Relaxed structures: Fm-3m Pd(100) on Cmcm ZrSi2(021)

12 cells of Pd(100) on 3 of ZrSi2(021), with [051] along [31-2]; the film is strained by +0.2% and −0.1% in the plane and +0.0% along its normal. The learned potential PET-MAD placed the film on the substrate, for up to three pairs of terminations. DFT then relaxed up to 6 Å on each side of the interface, with the rest of the substrate held and the rest of the film rigid, and the same atoms of each slab alone.

The strained slab of Fm-3m Pd(100) alone (Pd72), relaxed in r2SCAN+rVV10:
72
Lattice="5.523 8.2624 0 -5.523 8.2624 0 0 0 23.04" pbc="T T F"
Pd -0.987 1.987 6.711
Pd -0.982 4.741 6.712
Pd 1.78 4.738 6.711
Pd -3.751 7.49 6.707
Pd -0.985 7.496 6.709
Pd 1.775 7.49 6.71
Pd 4.534 7.496 6.709
Pd -3.748 10.244 6.709
Pd -0.986 10.25 6.71
Pd 1.776 10.246 6.712
Pd -0.982 13.006 6.712
Pd 1.779 12.999 6.713
Pd 0.392 0.605 8.628
Pd 0.395 3.36 8.628
Pd -2.367 6.115 8.628
Pd 0.394 6.115 8.629
Pd 3.156 6.115 8.63
Pd -2.369 8.867 8.627
Pd 0.393 8.868 8.629
Pd 3.153 8.868 8.63
Pd -2.367 11.623 8.628
Pd 0.394 11.622 8.63
Pd 3.157 11.623 8.63
Pd 0.395 14.378 8.629
Pd -0.987 1.984 10.559
Pd -0.986 4.739 10.559
Pd 1.775 4.735 10.558
Pd -3.75 7.49 10.558
Pd -0.99 7.492 10.558
Pd 1.772 7.489 10.559
Pd 4.535 7.492 10.559
Pd -3.75 10.243 10.557
Pd -0.99 10.245 10.558
Pd 1.773 10.243 10.559
Pd -0.987 13 10.559
Pd 1.775 12.998 10.558
Pd 0.393 0.605 12.486
Pd 0.393 3.359 12.486
Pd -2.369 6.113 12.486
Pd 0.393 6.113 12.486
Pd 3.154 6.113 12.486
Pd -2.369 8.867 12.486
Pd 0.393 8.867 12.486
Pd 3.154 8.867 12.486
Pd -2.369 11.621 12.486
Pd 0.393 11.621 12.486
Pd 3.154 11.621 12.486
Pd 0.393 14.376 12.486
Pd -0.988 1.981 14.415
Pd -0.988 4.735 14.415
Pd 1.773 4.735 14.415
Pd -3.75 7.489 14.415
Pd -0.988 7.489 14.415
Pd 1.773 7.489 14.415
Pd 4.535 7.489 14.415
Pd -3.75 10.243 14.415
Pd -0.988 10.243 14.415
Pd 1.773 10.243 14.415
Pd -0.988 12.997 14.415
Pd 1.773 12.997 14.415
Pd 0.393 0.605 16.332
Pd 0.393 3.359 16.332
Pd -2.368 6.113 16.332
Pd 0.393 6.113 16.332
Pd 3.155 6.113 16.332
Pd -2.368 8.867 16.332
Pd 0.393 8.867 16.332
Pd 3.155 8.867 16.332
Pd -2.368 11.621 16.332
Pd 0.393 11.621 16.332
Pd 3.155 11.621 16.332
Pd 0.393 14.375 16.332
